Relaxed point defects in Si7N8 (Imm2)

Each is one defect in a periodic cell, named by the atoms that it adds and removes. Nearby atoms may have rearranged, and its site needn't be the most stable one. Unless it was free, the lattice is the bulk crystal's, which may come from another functional.

One Si vacancy (N64Si55, net moment 2 μB), relaxed in r2SCAN:
119
Lattice="-7.7654 9.3316 0 0 -18.6631 0 15.5309 -9.3316 9.7349" pbc="T T T"
Si -3.883 -4.666 0.494
Si -3.883 4.666 0.494
N 0 -12.476 1.047
N -5.246 -11.253 1.036
N -2.491 -11.221 1.024
N -5.246 -7.41 1.036
N -2.491 -7.442 1.024
N 0 -6.187 1.047
N -5.275 -1.89 1.024
N -2.52 -1.922 1.036
N -5.275 1.89 1.024
N -2.52 1.922 1.036
N 0 -15.531 1.066
N 0 -3.132 1.066
N -2.37 -13.99 1.507
N 2.37 -13.99 1.507
N -2.37 -4.673 1.507
N 2.37 -4.673 1.507
Si 1.582 -15.518 1.812
Si -1.579 -12.473 1.784
Si 1.579 -12.473 1.784
Si -3.878 -10.509 1.8
Si -3.878 -8.154 1.8
Si -1.579 -6.191 1.784
Si 1.579 -6.191 1.784
Si -1.582 -3.145 1.812
Si 1.582 -3.145 1.812
Si -3.887 -1.177 1.8
Si -3.887 1.177 1.8
Si -1.582 3.145 1.812
Si 0 -9.332 2.877
N 3.922 -17.049 3.466
N 1.418 -15.858 3.489
N -1.373 -12.111 3.467
N 1.373 -12.111 3.467
N 3.844 -10.945 3.466
N 3.844 -7.718 3.466
N -1.373 -6.552 3.467
N 1.373 -6.552 3.467
N -1.418 -2.806 3.489
N 1.418 -2.806 3.489
N 3.922 -1.614 3.466
N -1.418 2.806 3.489
N -1.503 -9.332 3.902
N 1.503 -9.332 3.902
N 6.066 -9.332 4.067
N 1.699 0 4.067
Si 5.474 -20.18 4.198
Si 2.32 -17.168 4.212
Si 5.474 -17.146 4.198
Si 0 -12.854 4.2
Si 2.291 -10.849 4.198
Si 5.445 -10.826 4.212
Si 2.291 -7.814 4.198
Si 5.445 -7.837 4.212
Si 0 -5.809 4.2
Si 0 -3.465 4.194
Si 2.32 -1.495 4.212
Si 0 3.465 4.194
Si 3.883 -13.997 5.67
Si 3.883 -4.666 5.67
N 7.765 -21.801 5.906
N 5.3 -16.829 5.901
N 7.765 -15.525 5.906
N 7.765 -12.506 5.922
N 5.174 -11.373 5.884
N 2.466 -11.166 5.901
N 2.466 -7.497 5.901
N 5.174 -7.291 5.884
N 7.765 -6.157 5.922
N 2.591 -2.041 5.884
N 5.3 -1.835 5.901
N 2.591 2.041 5.884
N 10.115 -23.263 6.422
N 5.416 -14.064 6.422
N 10.115 -14.064 6.422
N 5.416 -4.6 6.422
Si 3.889 -10.504 6.645
Si 3.889 -8.159 6.645
Si 3.876 -1.172 6.645
Si 3.876 1.172 6.645
Si 9.307 -21.711 6.663
Si 6.224 -15.615 6.663
Si 9.307 -15.615 6.663
Si 6.203 -12.483 6.661
Si 9.328 -12.483 6.661
Si 6.203 -6.181 6.661
Si 9.328 -6.181 6.661
Si 6.224 -3.048 6.663
Si 7.765 -18.663 7.845
Si 7.765 -9.332 7.768
N 9.132 -21.401 8.342
N 11.644 -20.186 8.348
N 11.644 -17.14 8.348
N 6.399 -15.925 8.342
N 9.132 -15.925 8.342
N 6.384 -12.109 8.333
N 9.147 -12.109 8.333
N 11.652 -10.855 8.348
N 11.652 -7.808 8.348
N 6.384 -6.554 8.333
N 9.147 -6.554 8.333
N 6.399 -2.738 8.342
N 14.012 -18.663 8.783
N 9.284 -9.332 8.783
N 9.282 -18.663 8.854
N 14.014 -9.332 8.854
Si 10.082 -20.18 9.112
Si 13.222 -20.183 9.085
Si 10.082 -17.146 9.112
Si 13.222 -17.143 9.085
Si 7.765 -15.181 9.107
Si 7.765 -12.836 9.091
Si 10.074 -10.852 9.085
Si 13.214 -10.848 9.112
Si 10.074 -7.811 9.085
Si 13.214 -7.815 9.112
Si 7.765 -5.827 9.091
Si 7.765 -3.482 9.107
